Relaxed surfaces of NaPt2Se3 (P-3m1)

Miller indices refer to the conventional cell with roughly a = 7.3 Å, c = 5.7 Å. A slab's termination, or an adsorbate's site, needn't be the most stable one. Unless it was free, the lattice is the bulk crystal's, which may come from another functional.

A (0001) slab (4 Na, 8 Pt and 12 Se atoms), relaxed in r2SCAN+rVV10:
24
Lattice="7.4037 0 0 -3.7018 6.4118 0 0 0 24.5948" pbc="T T F"
Na 0 4.275 7.549
Se 1.867 1.078 8.233
Se 5.536 1.078 8.233
Se 3.702 4.255 8.233
Pt 0 0 9.524
Pt 3.702 0.012 9.475
Pt 1.861 3.2 9.475
Pt 5.543 3.2 9.475
Se 0 2.21 10.74
Se -1.788 5.307 10.74
Se 1.788 5.307 10.74
Na 3.702 2.137 11.591
Na 0 4.275 13.003
Se 1.914 1.105 13.855
Se 5.49 1.105 13.855
Se 3.702 4.202 13.855
Pt 0 0 15.07
Pt -1.841 3.212 15.12
Pt 1.841 3.212 15.12
Pt 0 6.4 15.12
Se 0 2.156 16.362
Se -1.834 5.334 16.362
Se 1.834 5.334 16.362
Na 3.702 2.137 17.046

A (20-21) slab (8 Na, 16 Pt and 24 Se atoms), relaxed in r2SCAN+rVV10 with the first 24 atoms held:
48
Lattice="7.4037 0 0 -3.7018 12.9167 0 0 0 23.831" pbc="T T F"
Se 1.897 1.627 10.193
Se 5.507 1.627 10.193
Se 3.702 8.046 10.262
Na 3.702 4.119 10.417
Pt 0 0 10.524
Pt 3.702 0 10.524
Pt -1.851 6.458 10.524
Pt 1.851 6.458 10.524
Na 0 8.798 10.631
Se 0 4.871 10.786
Se -1.805 11.29 10.855
Se 1.805 11.29 10.855
Se 1.897 6.494 12.976
Se 5.507 6.494 12.976
Se 3.702 12.913 13.045
Na 3.702 8.986 13.2
Pt 0 4.867 13.307
Pt 3.702 4.867 13.307
Pt -1.851 11.325 13.307
Pt 1.851 11.325 13.307
Na 3.702 0.748 13.414
Se 1.897 3.24 13.638
Se 5.507 3.24 13.638
Se 0 9.738 13.569
Se -1.842 9.642 7.23
Se 1.842 9.642 7.23
Se 3.702 3.115 7.461
Pt 0 8.142 7.717
Na 0 11.897 7.7
Pt 1.875 1.62 7.839
Pt 5.529 1.62 7.839
Na 0 4.031 7.771
Pt 3.702 8.169 7.804
Se 0 0.06 7.961
Se -1.806 6.512 8.063
Se 1.806 6.512 8.063
Se -1.896 11.272 15.768
Se 1.896 11.272 15.768
Se 0 4.807 15.87
Pt 1.875 3.247 15.992
Pt 5.529 3.247 15.992
Pt 0 9.615 16.027
Na 0 0.836 16.06
Na 3.702 5.887 16.131
Pt 3.702 9.641 16.114
Se 3.702 1.752 16.37
Se -1.86 8.142 16.601
Se 1.86 8.142 16.601

A (22-41) slab (12 Na, 24 Pt and 36 Se atoms), relaxed in r2SCAN+rVV10 with the first 32 atoms held:
72
Lattice="12.8235 0 0 6.4118 11.8083 0 0 0 26.4539" pbc="T T F"
Se 13.919 4.733 11.144
Se 7.507 4.704 11.231
Se 17.045 10.623 11.187
Pt 0 0 11.579
Pt 6.412 0 11.579
Pt 3.206 5.904 11.579
Pt 9.618 5.904 11.579
Se 11.728 7.104 11.926
Se 2.19 1.185 11.97
Se 5.317 7.075 12.013
Na 8.549 1.979 12.232
Na 4.275 3.345 12.683
Se 10.633 4.139 12.945
Se 13.919 10.057 12.901
Se 7.507 10.028 12.988
Pt 6.412 5.324 13.336
Pt 12.824 5.324 13.336
Pt 9.618 11.228 13.336
Pt 16.029 11.228 13.336
Se 5.317 0.619 13.684
Se 15.014 6.509 13.728
Se 11.728 0.591 13.771
Na 8.549 7.303 13.99
Na 17.098 8.669 14.44
Se 13.919 3.544 14.746
Se 7.507 3.573 14.659
Se 10.633 9.462 14.702
Pt 3.206 4.744 15.094
Pt 9.618 4.744 15.094
Pt 6.412 10.648 15.094
Pt 12.824 10.648 15.094
Se 5.317 5.943 15.442
Se 13.862 5.881 7.767
Pt 16.047 6.839 8.061
Se 5.39 7.896 8.116
Na 17.778 10.705 8.055
Na 1.71 3.142 8.632
Na 10.313 5.504 8.757
Se 10.169 2.657 8.87
Se 7.489 11.622 9.309
Pt 12.107 1.45 9.441
Se 4.266 5.257 9.469
Se 13.99 11.146 9.543
Pt 9.658 0.486 9.777
Pt 6.399 6.483 9.844
Pt 3.216 0.861 9.893
Pt 12.896 6.45 9.881
Se 8.624 7.56 10.051
Se 5.335 1.814 10.282
Na 15.026 8.503 10.342
Na 10.495 9.828 10.914
Se 8.542 0.117 15.434
Se 11.804 5.758 15.609
Se 4.17 2.863 16.368
Se 7.595 8.968 16.409
Pt 6.31 4.133 16.785
Pt 13.172 4.189 16.924
Pt 9.758 9.927 16.921
Se 13.67 9.198 16.951
Pt 15.837 10.304 17.025
Se 18.053 11.283 17.126
Na 1.806 0.826 17.154
Se 8.456 5.269 17.208
Na 10.479 3.058 17.437
Se 11.937 10.89 17.452
Na 15.433 6.42 17.754
Pt 2.75 3.579 18.205
Pt 6.321 9.536 18.397
Se 16.871 8.77 18.653
Se 4.893 4.517 18.77
Se 8.539 10.319 19.024
Se 13.417 3.529 19.189

A (02-21) slab (8 Na, 16 Pt and 24 Se atoms), relaxed in r2SCAN+rVV10 with the first 16 atoms held:
48
Lattice="7.4037 0 0 3.7018 12.9167 0 0 0 26.3096" pbc="T T F"
Pt 3.702 4.867 11.763
Pt 7.404 4.867 11.763
Pt 5.553 11.325 11.763
Pt 9.255 11.325 11.763
Na 3.702 1.997 12.584
Se 7.404 2.696 13.045
Se 5.507 9.194 12.976
Se 9.3 9.194 12.976
Se 1.897 5.407 13.334
Se 5.507 5.407 13.334
Se 7.404 11.905 13.265
Na 3.702 12.604 13.726
Pt 1.851 3.276 14.546
Pt 5.553 3.276 14.546
Pt 3.702 9.734 14.546
Pt 7.404 9.734 14.546
Na 3.702 2.638 7.602
Se 3.702 5.654 7.557
Se 5.564 12.698 7.563
Se 9.243 12.698 7.563
Pt 1.864 6.255 8.956
Pt 5.54 6.255 8.956
Pt 7.404 0.125 9.115
Pt 3.702 0.2 9.103
Na 7.404 10.259 9.511
Se 1.881 4.282 10.231
Se 5.523 4.282 10.231
Se 7.404 7.045 10.323
Se 3.702 10.857 10.255
Se 1.889 0.638 10.701
Se 5.515 0.638 10.701
Na 3.702 7.681 10.866
Na 3.702 6.92 15.444
Se 1.813 1.046 15.609
Se 5.591 1.046 15.609
Se 7.404 7.556 15.987
Se 3.702 3.744 16.055
Se 5.523 10.319 16.079
Se 9.285 10.319 16.079
Na 7.404 4.342 16.798
Pt 7.404 1.484 17.206
Pt 3.702 1.559 17.194
Pt 5.54 8.346 17.353
Pt 9.267 8.346 17.353
Se 1.84 1.903 18.746
Se 5.564 1.903 18.746
Na 3.702 11.963 18.707
Se 3.702 8.947 18.753

A (30-31) slab (12 Na, 24 Pt and 36 Se atoms), relaxed in r2SCAN+rVV10 with the first 28 atoms held:
72
Lattice="7.4037 0 0 -3.7018 18.0002 0 0 0 26.8869" pbc="T T F"
Se 3.702 7.909 11.404
Se -1.805 11.205 11.489
Se 1.805 11.205 11.489
Na 0 8.709 11.652
Pt 1.851 6.381 11.909
Pt 5.553 6.381 11.909
Na 3.702 4.053 12.165
Se 1.897 1.556 12.329
Se 5.507 1.556 12.329
Se 0 4.852 12.413
Pt 0 0 12.907
Pt 3.702 0 12.907
Se 3.702 13.148 13.401
Se -1.805 16.444 13.486
Se 1.805 16.444 13.486
Na 0 13.948 13.65
Pt -1.851 11.619 13.906
Pt 1.851 11.619 13.906
Na 3.702 9.291 14.162
Se 1.897 6.795 14.326
Se 5.507 6.795 14.326
Se 0 10.091 14.41
Pt 0 5.239 14.904
Pt 3.702 5.239 14.904
Se 0 0.386 15.398
Se 1.897 3.682 15.483
Se 5.507 3.682 15.483
Na 3.702 1.186 15.647
Se 0 15.393 7.417
Na 3.701 16.142 7.947
Se -1.848 9.023 8.136
Se 1.848 9.023 8.136
Pt -1.812 13.952 8.062
Pt 1.811 13.952 8.062
Na 0 11.274 8.373
Se 3.701 12.443 8.386
Pt 0 7.627 8.864
Pt 3.702 7.664 8.953
Se 3.702 2.654 9.26
Na 0 3.633 9.549
Se 1.805 6.072 9.466
Se 5.598 6.072 9.466
Pt 1.883 1.297 9.961
Pt 5.521 1.297 9.962
Na -0.001 16.921 9.998
Se 3.702 17.784 10.33
Se -1.827 14.323 10.398
Se 1.827 14.323 10.398
Pt 0 12.79 10.949
Pt 3.702 12.768 10.93
Pt -1.847 16.865 15.911
Pt 1.847 16.865 15.912
Se -1.873 11.968 16.338
Se 1.874 11.967 16.338
Na 3.702 14.353 16.431
Se 0 15.382 16.404
Pt 0 10.363 16.856
Pt 3.703 10.436 16.944
Se 0 5.608 17.435
Na 3.703 6.705 17.548
Se 1.872 9.019 17.66
Se 5.533 9.019 17.662
Pt 1.877 4.091 17.805
Pt 5.527 4.09 17.805
Na 0.001 1.753 18.294
Se -1.908 17.306 18.334
Se 1.908 17.306 18.334
Se 3.702 2.674 18.408
Pt 0 15.702 18.83
Pt 3.702 15.71 18.901
Se -1.853 14.246 19.421
Se 1.853 14.246 19.422

A (10-11) slab (6 Na, 12 Pt and 18 Se atoms), relaxed in r2SCAN+rVV10 with the first 14 atoms held:
36
Lattice="7.4037 0 0 -3.7018 8.5173 0 0 0 26.8873" pbc="T T F"
Na 3.702 7.618 11.036
Se 0 8.208 11.631
Pt 1.851 1.277 11.902
Pt 5.553 1.277 11.902
Se 0 2.863 12.173
Na 3.702 3.453 12.767
Se -1.897 5.735 13.793
Se 1.897 5.735 13.793
Pt 0 7.381 14.012
Pt 3.702 7.381 14.012
Se 1.805 0.51 14.231
Se 5.599 0.51 14.231
Na 0 2.791 15.257
Se 3.702 3.381 15.851
Se 0 4.58 7.419
Pt -1.885 6.073 7.843
Pt 1.885 6.073 7.843
Se 3.702 7.612 8.065
Na 0 8.244 8.504
Se 1.92 2.076 9.575
Se 5.484 2.076 9.575
Pt 0 3.71 9.814
Pt 3.702 3.744 9.845
Se -1.867 5.336 10.07
Se 1.867 5.336 10.07
Pt -1.878 4.948 16.115
Pt 1.878 4.948 16.115
Se 0 6.507 16.382
Na 3.702 7.35 16.945
Pt 3.702 2.485 18.13
Se 1.805 0.904 18.158
Se 5.599 0.904 18.158
Pt 0 2.538 18.291
Se 1.837 4.151 18.446
Se 5.567 4.151 18.446
Na 0 7.497 19.133

A (01-11) slab (6 Na, 12 Pt and 18 Se atoms), relaxed in r2SCAN+rVV10 with the first 15 atoms held:
36
Lattice="7.4037 0 0 3.7018 8.5173 0 0 0 28.6403" pbc="T T F"
Se 1.897 3.693 11.631
Se 5.507 3.693 11.631
Se 7.404 6.161 12.789
Na 3.702 0.71 13.129
Pt 3.702 3.69 13.291
Pt 7.404 3.69 13.291
Na 3.702 6.671 13.453
Se 7.404 1.22 13.793
Se 1.897 3.688 14.952
Se 5.507 3.688 14.952
Pt 1.851 1.277 15.401
Pt 5.553 1.277 15.401
Se 5.507 7.384 15.851
Se 9.3 7.384 15.851
Se 3.702 1.334 17.01
Se 1.853 0.625 7.757
Se 5.55 0.625 7.757
Na 7.404 6.097 8.831
Na 3.702 3.075 9.106
Pt 7.404 0.203 9.303
Pt 3.702 0.317 9.318
Se 3.702 6.248 9.604
Se 1.885 0.048 10.95
Se 5.519 0.048 10.95
Pt 5.544 6.12 11.195
Pt 9.264 6.12 11.195
Na 3.702 4.599 17.026
Pt 7.404 7.406 17.538
Pt 3.702 7.577 17.526
Na 7.404 2.077 17.696
Se 7.404 5 18.39
Se 5.529 7.577 19.182
Se 9.278 7.577 19.182
Pt 5.153 5.193 19.418
Pt 9.654 5.193 19.418
Se 3.702 3.55 20.239

A (21-31) slab (10 Na, 20 Pt and 30 Se atoms), relaxed in r2SCAN+rVV10 with the first 21 atoms held:
60
Lattice="9.2869 0 0 -3.8181 12.8828 0 0 0 25.8874" pbc="T T F"
Se 0.252 8.168 10.95
Na 1.693 2.316 11.318
Se -0.113 11.857 11.804
Se 1.759 5.352 11.859
Pt 4.427 1.312 11.974
Pt 2.518 7.753 11.974
Se 5.149 3.65 12.145
Se 3.276 10.155 12.09
Na 7.161 0.308 12.63
Se 4.783 7.338 12.999
Pt 7.378 3.25 13.087
Pt 5.469 9.692 13.087
Se -3.133 12.045 13.174
Na -1.692 6.192 13.543
Se 0.32 2.851 14.028
Se -1.625 9.229 14.083
Pt 1.042 5.189 14.199
Pt -0.867 11.63 14.199
Se 3.71 1.149 14.314
Se 1.764 7.527 14.369
Na 3.776 4.185 14.855
Se 0.319 7.617 6.356
Se 0.986 2.221 7.313
Se 4.705 10.638 7.423
Na 1.792 10.379 7.488
Pt 0.086 0.048 7.692
Pt -1.386 6.892 7.866
Na 0.963 5 8.177
Se 3.851 4.127 8.439
Pt 3.074 1.845 8.547
Se -1.514 12.419 8.565
Pt 0.877 7.91 8.664
Na -2.476 9.354 9.153
Se 3.157 8.008 9.529
Se 5.212 1.437 9.652
Pt 3.928 10.321 9.749
Pt 5.846 3.873 9.751
Se 6.649 6.268 9.806
Se 4.711 12.6 9.951
Se 8.142 3.471 10.761
Pt -2.337 12.209 10.848
Pt -0.473 5.824 10.9
Se 1.411 11.188 15.116
Pt 4.011 7.186 15.317
Pt 5.893 0.634 15.369
Se 6.579 2.979 15.411
Na 4.311 10.238 15.917
Se 6.31 6.754 16.181
Pt -0.443 2.597 16.401
Se 0.147 4.996 16.442
Pt -2.219 8.994 16.351
Se 7.987 0.302 16.59
Se -1.482 11.303 16.679
Pt 0.696 10.293 17.193
Na 3.929 0.734 17.516
Se 3.269 6.938 17.625
Pt 2.145 4.852 17.678
Na 0.027 7.481 17.741
Se 1.619 2.497 17.799
Se 2.46 9.235 18.338

A (21-30) slab (20 Na, 40 Pt and 60 Se atoms), relaxed in r2SCAN+rVV10 with the first 44 atoms held:
120
Lattice="11.213 0 0 0 19.5883 0 0 0 26.8771" pbc="T T F"
Pt 0 3.498 11.399
Pt 5.607 3.498 11.399
Pt 0 13.292 11.399
Pt 5.607 13.292 11.399
Se 1.248 1.434 11.843
Se 6.855 1.434 11.843
Na 2.084 11.193 11.803
Na 7.691 11.193 11.803
Se 4.358 9.146 12.197
Se 9.965 9.146 12.197
Se 4.358 18.871 12.257
Se 9.965 18.871 12.257
Pt 0 6.996 12.611
Pt 5.607 6.996 12.611
Pt 0 16.79 12.611
Pt 5.607 16.79 12.611
Se 1.248 4.845 13.025
Se 6.855 4.845 13.025
Se 1.248 14.709 12.965
Se 6.855 14.709 12.965
Na 3.522 2.798 13.419
Na 9.129 2.798 13.419
Se 4.358 12.558 13.379
Se 9.965 12.558 13.379
Pt 0 0.7 13.822
Pt 5.607 0.7 13.822
Pt 0 10.494 13.822
Pt 5.607 10.494 13.822
Na 2.084 18.189 14.226
Na 7.691 18.189 14.226
Se 1.248 8.43 14.266
Se 6.855 8.43 14.266
Se 4.358 16.142 14.62
Se 9.965 16.142 14.62
Se 4.358 6.279 14.68
Se 9.965 6.279 14.68
Pt 0 4.197 15.034
Pt 5.607 4.197 15.034
Pt 0 13.992 15.034
Pt 5.607 13.992 15.034
Se 1.248 2.116 15.388
Se 6.855 2.116 15.388
Se 1.248 11.841 15.448
Se 6.855 11.841 15.448
Se 4.412 4.748 7.401
Se 10.019 4.748 7.401
Pt 5.267 2.546 7.745
Pt 10.873 2.546 7.745
Se 0.776 0.413 7.837
Se 6.383 0.413 7.837
Se 0.82 9.859 7.785
Se 6.426 9.859 7.785
Se 4.644 18.29 8.237
Se 10.251 18.29 8.237
Na 3.48 8.692 8.254
Na 9.087 8.692 8.254
Pt 0.986 12.176 8.38
Pt 6.592 12.176 8.38
Pt 0.23 16.286 8.872
Pt 5.836 16.286 8.872
Na 1.967 4.098 9.003
Na 7.573 4.098 9.003
Pt 5.447 6.175 9.027
Pt 11.054 6.175 9.027
Se 1.382 14.259 9.53
Se 6.989 14.259 9.53
Se 4.619 11.902 9.629
Se 10.225 11.902 9.629
Se 4.306 2.103 9.853
Se 9.912 2.103 9.853
Pt 5.5 9.656 10.098
Pt 11.107 9.656 10.098
Pt 5.59 19.584 10.214
Pt 11.196 19.584 10.214
Se 1.18 7.623 10.438
Se 6.787 7.623 10.438
Se 1.265 17.49 10.627
Se 6.872 17.49 10.627
Na 3.66 15.416 10.91
Na 9.267 15.416 10.91
Se 4.318 5.53 10.999
Se 9.924 5.53 10.999
Se 4.33 19.575 15.75
Se 9.937 19.575 15.75
Na 3.612 9.793 15.984
Na 9.219 9.793 15.984
Pt 0.035 7.698 16.251
Pt 5.642 7.698 16.251
Pt 5.526 17.502 16.307
Pt 11.133 17.502 16.307
Se 1.169 15.459 16.8
Se 6.776 15.459 16.8
Se 4.177 3.473 16.87
Se 9.784 3.473 16.87
Se 4.277 13.288 17.004
Se 9.883 13.288 17.004
Pt 5.432 1.442 17.482
Pt 11.039 1.442 17.482
Na 1.855 5.697 17.547
Na 7.462 5.697 17.547
Pt 0.113 11.326 17.525
Pt 5.72 11.326 17.525
Se 1.36 9.221 17.722
Se 6.966 9.221 17.722
Se 0.87 18.842 18.141
Se 6.477 18.842 18.141
Se 4.526 6.958 18.297
Se 10.133 6.958 18.297
Pt 0.227 14.066 18.559
Pt 5.833 14.066 18.559
Na 3.669 18.571 18.611
Na 9.275 18.571 18.611
Pt 4.879 4.684 18.77
Pt 10.485 4.684 18.77
Na 2.492 11.431 19.435
Na 8.098 11.431 19.435
Se 5.583 2.55 19.585
Se 11.189 2.55 19.585
Se 5.264 12.085 19.882
Se 10.87 12.085 19.882

A (21-30) slab (20 Na, 40 Pt and 60 Se atoms), relaxed in r2SCAN+rVV10 with the first 44 atoms held:
120
Lattice="11.213 0 0 0 19.5883 0 0 0 26.8771" pbc="T T F"
Pt 0 3.498 11.399
Pt 5.607 3.498 11.399
Pt 0 13.292 11.399
Pt 5.607 13.292 11.399
Se 1.248 1.434 11.843
Se 6.855 1.434 11.843
Na 2.084 11.193 11.803
Na 7.691 11.193 11.803
Se 4.358 9.146 12.197
Se 9.965 9.146 12.197
Se 4.358 18.871 12.257
Se 9.965 18.871 12.257
Pt 0 6.996 12.611
Pt 5.607 6.996 12.611
Pt 0 16.79 12.611
Pt 5.607 16.79 12.611
Se 1.248 4.845 13.025
Se 6.855 4.845 13.025
Se 1.248 14.709 12.965
Se 6.855 14.709 12.965
Na 3.522 2.798 13.419
Na 9.129 2.798 13.419
Se 4.358 12.558 13.379
Se 9.965 12.558 13.379
Pt 0 0.7 13.822
Pt 5.607 0.7 13.822
Pt 0 10.494 13.822
Pt 5.607 10.494 13.822
Na 2.084 18.189 14.226
Na 7.691 18.189 14.226
Se 1.248 8.43 14.266
Se 6.855 8.43 14.266
Se 4.358 16.142 14.62
Se 9.965 16.142 14.62
Se 4.358 6.279 14.68
Se 9.965 6.279 14.68
Pt 0 4.197 15.034
Pt 5.607 4.197 15.034
Pt 0 13.992 15.034
Pt 5.607 13.992 15.034
Se 1.248 2.116 15.388
Se 6.855 2.116 15.388
Se 1.248 11.841 15.448
Se 6.855 11.841 15.448
Se 4.413 4.738 7.394
Se 10.019 4.738 7.394
Pt 5.276 2.536 7.738
Pt 10.883 2.536 7.738
Se 0.783 0.402 7.828
Se 6.39 0.402 7.828
Se 0.86 9.841 7.8
Se 6.466 9.841 7.8
Na 3.515 8.667 8.243
Na 9.122 8.667 8.243
Se 4.643 18.286 8.233
Se 10.25 18.286 8.233
Pt 1.051 12.15 8.429
Pt 6.657 12.15 8.429
Pt 0.225 16.283 8.871
Pt 5.832 16.283 8.871
Na 1.968 4.078 8.992
Na 7.575 4.078 8.992
Pt 5.445 6.159 9.027
Pt 11.052 6.159 9.027
Se 1.393 14.264 9.543
Se 7 14.264 9.543
Se 4.64 11.902 9.613
Se 10.246 11.902 9.613
Se 4.312 2.104 9.847
Se 9.919 2.104 9.847
Pt 5.511 9.65 10.1
Pt 11.117 9.65 10.1
Pt 5.59 19.583 10.21
Pt 11.196 19.583 10.21
Se 1.178 7.613 10.438
Se 6.785 7.613 10.438
Se 1.261 17.489 10.625
Se 6.868 17.489 10.625
Na 3.667 15.425 10.905
Na 9.274 15.425 10.905
Se 4.319 5.533 11.004
Se 9.925 5.533 11.004
Se 4.327 19.565 15.745
Se 9.934 19.565 15.745
Na 3.608 9.78 15.948
Na 9.215 9.78 15.948
Pt 0.032 7.7 16.251
Pt 5.639 7.7 16.251
Pt 5.528 17.497 16.311
Pt 11.135 17.497 16.311
Se 1.172 15.456 16.799
Se 6.778 15.456 16.799
Se 4.184 3.471 16.875
Se 9.791 3.471 16.875
Se 4.275 13.288 17.003
Se 9.881 13.288 17.003
Pt 5.429 1.437 17.482
Pt 11.035 1.437 17.482
Na 1.856 5.667 17.522
Na 7.462 5.667 17.522
Pt 0.102 11.315 17.522
Pt 5.708 11.315 17.522
Se 1.364 9.227 17.697
Se 6.97 9.227 17.697
Se 0.867 18.841 18.142
Se 6.474 18.841 18.142
Se 4.501 6.958 18.288
Se 10.107 6.958 18.288
Pt 0.226 14.064 18.556
Pt 5.833 14.064 18.556
Na 3.664 18.63 18.627
Na 9.27 18.63 18.627
Pt 4.894 4.69 18.766
Pt 10.501 4.69 18.766
Na 2.503 11.444 19.403
Na 8.109 11.444 19.403
Se 0.002 2.556 19.58
Se 5.609 2.556 19.58
Se 5.273 12.082 19.879
Se 10.88 12.082 19.879

A (10-12) slab (8 Na, 16 Pt and 24 Se atoms), relaxed in r2SCAN+rVV10 with the first 17 atoms held:
48
Lattice="7.4037 0 0 0 13.9956 0 0 0 25.9964" pbc="T T F"
Pt 1.851 11.058 11.46
Pt 5.553 11.058 11.46
Se 1.805 6.617 12.039
Se 5.599 6.617 12.039
Se 0 12.489 12.197
Na 3.702 3.369 12.547
Pt 0 8.121 12.744
Pt 3.702 8.121 12.744
Na 3.702 12.872 12.942
Se 0 3.753 13.292
Se 1.805 9.624 13.449
Se 5.599 9.624 13.449
Pt 1.851 5.183 14.029
Pt 5.553 5.183 14.029
Se 1.897 0.742 14.608
Se 5.507 0.742 14.608
Se 3.702 6.614 14.765
Na 3.702 1.145 7.65
Se 0 1.591 8.204
Pt 1.874 2.91 9.058
Pt 5.53 2.91 9.058
Se 1.866 12.504 9.449
Se 5.538 12.504 9.449
Se 3.702 4.35 9.576
Na 0 9.295 10.127
Pt 0 0.008 10.214
Pt 3.702 13.949 10.225
Na 0 4.652 10.532
Se 3.702 9.616 10.708
Se 1.9 1.447 10.958
Se 5.504 1.447 10.958
Na 0 11.297 15.247
Pt 0 2.229 15.296
Pt 3.702 2.263 15.314
Na 0 7.036 15.689
Se 3.702 11.885 15.854
Se 1.872 3.746 16.02
Se 5.532 3.746 16.02
Pt 1.849 13.267 16.582
Pt 5.554 13.267 16.582
Se 0 0.726 17.32
Se 1.803 8.811 17.271
Se 5.601 8.811 17.271
Pt 3.702 10.301 17.704
Pt 0 10.305 17.9
Na 3.702 0.979 18.019
Se 1.856 11.787 18.553
Se 5.548 11.787 18.553

A (10-10) slab (4 Na, 8 Pt and 12 Se atoms), relaxed in r2SCAN+rVV10 with the first 8 atoms held:
24
Lattice="5.6065 0 0 0 7.4037 0 0 0 26.6013" pbc="T T F"
Pt 0 0 11.685
Pt 0 3.702 11.685
Se 1.248 1.897 12.78
Se 1.248 5.507 12.78
Na 3.522 3.702 13.822
Se 4.358 0 13.875
Pt 0 1.851 14.89
Pt 0 5.553 14.89
Se 4.332 3.702 7.358
Na 3.412 0 7.667
Pt 5.394 1.9 8.513
Pt 5.394 5.504 8.513
Se 1.082 0 9.343
Na 2.072 3.702 9.381
Se 4.32 1.886 10.658
Se 4.32 5.518 10.658
Se 1.192 3.702 15.903
Na 2.067 0 16.303
Se 4.299 1.812 16.979
Se 4.299 5.592 16.979
Pt 5.601 3.702 18.042
Pt 5.528 0 18.124
Se 1.092 1.842 19.154
Se 1.092 5.562 19.154

A (30-31) slab (24 Na, 48 Pt and 72 Se atoms), relaxed in r2SCAN+rVV10 with the first 52 atoms held:
144
Lattice="14.8073 0 0 -3.7018 18.0002 0 0 0 26.8024" pbc="T T F"
Pt 0 10.478 11.404
Pt 3.702 10.478 11.404
Pt 7.404 10.478 11.404
Pt 11.105 10.478 11.404
Se 0 5.625 11.898
Se 7.404 5.625 11.898
Se 1.897 8.921 11.983
Se 5.507 8.921 11.983
Se 9.3 8.921 11.983
Se 12.911 8.921 11.983
Na 3.702 6.425 12.147
Na 11.105 6.425 12.147
Pt 1.851 4.097 12.403
Pt 5.553 4.097 12.403
Pt 9.255 4.097 12.403
Pt 12.956 4.097 12.403
Na 0 1.769 12.659
Na 7.404 1.769 12.659
Se -1.897 17.273 12.823
Se 1.897 17.273 12.823
Se 5.507 17.273 12.823
Se 9.3 17.273 12.823
Se 3.702 2.569 12.907
Se 11.105 2.569 12.907
Pt 0 15.716 13.401
Pt 3.702 15.716 13.401
Pt 7.404 15.716 13.401
Pt 11.105 15.716 13.401
Se 0 10.864 13.895
Se 7.404 10.864 13.895
Se -1.897 14.16 13.98
Se 1.897 14.16 13.98
Se 5.507 14.16 13.98
Se 9.3 14.16 13.98
Na 3.702 11.664 14.144
Na 11.105 11.664 14.144
Pt -1.851 9.336 14.4
Pt 1.851 9.336 14.4
Pt 5.553 9.336 14.4
Pt 9.255 9.336 14.4
Na 0 7.007 14.656
Na 7.404 7.007 14.656
Se 1.805 4.511 14.82
Se 5.599 4.511 14.82
Se 9.209 4.511 14.82
Se 13.002 4.511 14.82
Se 3.702 7.807 14.904
Se 11.105 7.807 14.904
Pt 0 2.955 15.398
Pt 3.702 2.955 15.398
Pt 7.404 2.955 15.398
Pt 11.105 2.955 15.398
Pt 3.708 17.222 7.627
Se 10.476 17.9 7.553
Se 3.682 13.014 7.853
Se 11.096 13.129 7.888
Se 1.452 16.444 8.026
Se 5.987 16.453 7.992
Se -1.116 16.953 7.973
Pt 8.308 17.201 7.956
Na -0.202 13.999 8.166
Na 7.629 14.041 8.167
Pt 1.832 11.642 8.505
Pt -1.923 11.66 8.534
Pt 5.548 11.665 8.512
Pt 9.305 11.664 8.53
Se 9.265 6.705 8.637
Se 12.941 6.699 8.641
Se 1.864 6.718 8.662
Se 5.534 6.72 8.654
Na 3.702 9.042 8.768
Na 11.103 8.983 8.814
Se -0.051 10.134 8.86
Se 7.428 10.149 8.859
Na 3.765 1.362 9.326
Pt 0 5.349 9.45
Pt 3.7 5.301 9.367
Pt 11.103 5.292 9.36
Pt 7.397 5.357 9.446
Na 11.021 1.424 9.501
Se 7.414 0.32 9.721
Se -0.007 0.378 9.851
Se 1.89 3.748 9.968
Se 5.517 3.752 9.968
Se 9.275 3.759 9.969
Se 12.921 3.75 9.97
Na 3.733 14.641 10.32
Na 11.108 14.786 10.374
Pt 1.818 16.909 10.42
Pt 5.604 16.912 10.412
Pt -1.729 17.004 10.354
Pt 9.165 17.021 10.431
Se 1.878 12.012 10.833
Se 5.525 12.017 10.842
Se -1.881 12.022 10.862
Se 9.285 12.02 10.86
Se 0.007 15.372 10.931
Se 7.425 15.382 10.915
Se 1.82 1.41 15.94
Se 12.987 1.413 15.943
Se 0.007 16.06 15.872
Se 7.426 16.051 15.887
Se 5.58 1.42 15.97
Se 9.227 1.416 15.961
Pt -1.729 14.428 16.448
Pt 9.165 14.412 16.372
Pt 1.818 14.523 16.383
Pt 5.604 14.521 16.39
Na 11.11 16.647 16.43
Na 3.733 16.791 16.49
Se -1.816 9.69 16.834
Se 1.82 9.685 16.834
Se 5.578 9.667 16.834
Se 9.215 9.677 16.833
Se 11.098 13.054 16.951
Se 3.713 13.112 17.081
Na 7.319 12.009 17.296
Pt -0.003 8.146 17.446
Pt 3.696 8.074 17.356
Pt 7.401 8.125 17.431
Pt 11.105 8.084 17.353
Na 0.063 12.07 17.481
Se 3.649 3.296 17.943
Se 11.132 3.285 17.943
Na -0.007 4.448 17.99
Na 7.408 4.391 18.034
Se 5.564 6.706 18.141
Se 9.241 6.714 18.139
Se 1.831 6.731 18.17
Se 12.969 6.736 18.165
Pt 1.777 1.771 18.269
Pt 5.534 1.791 18.298
Pt 9.252 1.769 18.291
Pt 13.008 1.768 18.273
Na -0.2 17.434 18.636
Na 7.631 17.391 18.636
Pt 8.308 14.231 18.846
Se -1.119 14.48 18.83
Se 1.452 14.988 18.777
Se 5.987 14.982 18.81
Se -0.01 0.302 18.918
Se 7.385 0.422 18.953
Se 10.476 13.53 19.249
Pt 3.709 14.212 19.174
